Relaxed structures: Hg0.0625Zn0.9375Te/MgS0.9375Se0.0625 on InP(001)

Each layer is strained to the substrate's lattice, and an alloy is one quasirandom cell.

A superlattice of the two layers (Hg2Mg24S23SeTe24Zn22), relaxed in r2SCAN:
96
Lattice="8.3226 0 0 0 8.3226 0 0 0 35.1632" pbc="T T T"
Zn 0 4.18 0.769
Zn 4.161 4.169 0.801
Hg 0 8.311 0.81
Zn 4.161 8.32 0.765
Te 2.072 4.168 2.38
Te 6.25 4.168 2.38
Te 2.192 8.321 2.477
Te 6.13 8.321 2.477
Zn 2.094 2.114 3.996
Zn 6.229 2.114 3.996
Zn 2.096 6.213 4.006
Zn 6.227 6.213 4.006
Te 0 2.082 5.564
Te 4.161 2.089 5.585
Te 0 6.243 5.57
Te 4.161 6.236 5.594
Zn 0 0.003 7.162
Zn 4.161 0.004 7.168
Zn 0 4.16 7.155
Zn 4.161 4.159 7.157
Te 2.092 4.161 8.725
Te 6.231 4.161 8.725
Te 2.082 0.001 8.752
Te 6.241 0.001 8.752
Zn 2.108 2.095 10.323
Zn 6.215 2.095 10.324
Zn 2.108 6.228 10.322
Zn 6.215 6.228 10.322
Te 0 2.179 11.845
Te 0 6.143 11.843
Te 4.161 2.078 11.947
Te 4.161 6.243 11.946
Zn 4.161 -0.001 13.539
Zn 0 4.162 13.547
Zn 4.161 4.161 13.54
Hg 0 0 13.552
Te 2.081 4.161 15.128
Te 6.241 4.16 15.128
Te 2.186 0 15.241
Te 6.137 0 15.241
Zn 2.1 2.111 16.762
Zn 6.223 2.111 16.762
Zn 2.099 6.211 16.76
Zn 6.224 6.211 16.76
Te 0 2.086 18.314
Te 0 6.234 18.313
Te 4.161 2.105 18.361
Te 4.161 6.215 18.356
Mg 0 4.161 20.107
Mg 0 8.321 20.094
Mg 4.161 8.317 20.104
Mg 4.161 4.163 20.153
S 2.079 8.317 21.436
S 6.244 8.317 21.436
S 2.072 4.164 21.457
S 6.251 4.164 21.457
Mg 2.087 2.074 22.764
Mg 6.236 2.074 22.764
Mg 2.081 6.245 22.778
Mg 6.242 6.245 22.778
S 0 2.078 24.051
S 4.161 2.078 24.084
S 0 6.242 24.084
S 4.161 6.241 24.092
Mg 0 0.014 25.376
Mg 4.161 0 25.414
Mg 0 4.144 25.378
Mg 4.161 4.158 25.414
S 2.062 0.013 26.699
S 6.26 0.013 26.699
S 2.064 4.145 26.707
S 6.259 4.145 26.707
Mg 2.008 6.245 27.997
Mg 6.315 6.245 27.997
Mg 2.066 2.075 28.052
Mg 6.256 2.075 28.052
S 4.161 2.063 29.347
S 0 2.074 29.39
S 0 6.246 29.4
Se 4.161 6.26 29.358
Mg 0 0.005 30.739
Mg 4.161 4.097 30.708
Mg 0 4.154 30.725
Mg 4.161 0.066 30.772
S 2.1 4.146 32.015
S 6.222 4.146 32.015
S 2.075 0.015 32.077
S 6.248 0.015 32.077
Mg 2.109 6.219 33.345
Mg 6.214 6.219 33.345
Mg 2.094 2.105 33.382
Mg 6.229 2.105 33.382
S 0 2.227 34.623
S 0 6.103 34.582
S 4.161 2.086 34.728
S 4.161 6.241 34.715
